Relaxed crystal structures

CsEuCl3 (Pm-3m), relaxed in PBE:
{"group": "Pm-3m", "cell": {"a": 5.678}, "sites": [["Cs", "1b", 0.5, 0.5, 0.5], ["Eu", "1a", 0, 0, 0], ["Cl", "3d", 0.5, 0, 0]]}

RbEuCl3 (Pnma), relaxed in PBE:
{"group": "Pbnm", "cell": {"a": 7.701, "b": 8.004, "c": 11.039}, "sites": [["Rb", "4c", 0.9801, 0.061, 0.25], ["Eu", "4b", 0, 0.5, 0], ["Cl", "4c", 0.0987, 0.4676, 0.25], ["Cl", "8d", 0.7016, 0.2952, 0.0514]]}

Cs2BaEuCl6 (P21/c), relaxed in PBE:
{"group": "P2_1/n", "cell": {"a": 8.056, "b": 8.283, "c": 11.503, "beta": 89.74}, "sites": [["Cs", "4e", 0.9844, 0.052, 0.2497], ["Eu", "2c", 0, 0.5, 0], ["Ba", "2b", 0.5, 0, 0], ["Cl", "4e", 0.0858, 0.4728, 0.242], ["Cl", "4e", 0.7152, 0.298, 0.0446], ["Cl", "4e", 0.1993, 0.2166, 0.9533]]}

Ba2EuI4Cl2 (C2/c), relaxed in PBE:
{"group": "C2/c", "cell": {"a": 8.385, "b": 14.829, "c": 15.449, "beta": 89.65}, "sites": [["Eu", "4e", 0, 0.1658, 0.25], ["Ba", "4e", 0, 0.5073, 0.25], ["Ba", "4e", 0, 0.8246, 0.25], ["Cl", "8f", 0.3122, 0.166, 0.3288], ["I", "8f", 0.8495, 0.3282, 0.371], ["I", "8f", 0.8485, 0.0034, 0.3708]]}

Ba2EuI4Cl2 (Cc), relaxed in PBE:
{"group": "Cc", "cell": {"a": 8.083, "b": 14.223, "c": 14.631, "beta": 88.12}, "sites": [["Eu", "4a", 0, 0.1782, 0.25], ["Ba", "4a", 0.5171, 0.3537, 0.2398], ["Ba", "4a", 0.4462, 0.9808, 0.4926], ["Cl", "4a", 0.8358, 0.3321, 0.3507], ["Cl", "4a", 0.1603, 0.0279, 0.1404], ["I", "4a", 0.8428, 0.0162, 0.3846], ["I", "4a", 0.3238, 0.179, 0.3736], ["I", "4a", 0.6831, 0.1685, 0.1197], ["I", "4a", 0.1563, 0.3397, 0.118]]}

Sr2EuI4Cl2 (C2/c), relaxed in PBE:
{"group": "C2/c", "cell": {"a": 8.07, "b": 14.04, "c": 15.577, "beta": 90.21}, "sites": [["Eu", "4e", 0, 0.1578, 0.25], ["Sr", "4e", 0, 0.4997, 0.25], ["Sr", "4e", 0, 0.8161, 0.25], ["Cl", "8f", 0.3248, 0.1579, 0.3303], ["I", "8f", 0.8409, 0.3269, 0.3695], ["I", "8f", 0.8404, 0.9888, 0.3695]]}

Cs3EuCl6 (P21/c), relaxed in PBE:
{"group": "P2_1/n", "cell": {"a": 8.232, "b": 8.544, "c": 11.614, "beta": 90.43}, "sites": [["Cs", "4e", 0.9775, 0.0581, 0.2521], ["Eu", "2c", 0, 0.5, 0], ["Cs", "2b", 0.5, 0, 0], ["Cl", "4e", 0.1142, 0.4463, 0.2172], ["Cl", "4e", 0.7385, 0.3198, 0.0542], ["Cl", "4e", 0.1734, 0.2434, 0.9318]]}

Cs3EuBr3Cl2 (Pc), relaxed in PBE:
{"group": "Pn", "cell": {"a": 8.721, "b": 8.51, "c": 12.985, "beta": 81.38}, "sites": [["Eu", "2a", 0, 0.268, 0], ["Cs", "2a", 0.4713, 0.7703, 0.9612], ["Cs", "2a", 0.9069, 0.8127, 0.1882], ["Cs", "2a", -0.0003, 0.7253, 0.763], ["Br", "2a", 0.1184, 0.1961, 0.1949], ["Br", "2a", 0.7091, 0.0752, 0.0357], ["Br", "2a", 0.2456, 0.4652, 0.8781], ["Cl", "2a", 0.1585, 0.0089, 0.8954], ["Cl", "2a", 0.8076, 0.5414, 1.0058]]}

Cs2BaEuCl6 (R3), relaxed in PBE:
{"group": "R3", "cell": {"a": 8.218, "c": 19.999}, "sites": [["Eu", "3a", 0, 0, 0.003], ["Ba", "3a", 0, 0, 0.5037], ["Cs", "3a", 0, 0, 0.2682], ["Cs", "3a", 0, 0, 0.7699], ["Cl", "9b", 0.2398, 0.332, 0.0788], ["Cl", "9b", 0.7689, 0.6877, 0.916]]}

Cs2BaEuCl6 (Cmc21), relaxed in PBE:
{"group": "Cmc2_1", "cell": {"a": 8.145, "b": 14.458, "c": 13.916}, "sites": [["Eu", "4a", 0, 0.2909, 0.617], ["Ba", "4a", 0, 0.3781, 0.8894], ["Cs", "4a", 0, 0.9638, 0.5247], ["Cs", "4a", 0, 0.6966, 0.7465], ["Cl", "4a", 0, 0.4205, 0.4601], ["Cl", "8b", 0.2438, 0.1712, 0.5387], ["Cl", "4a", 0, 0.1865, 0.7978], ["Cl", "8b", 0.2422, 0.3974, 0.7197]]}
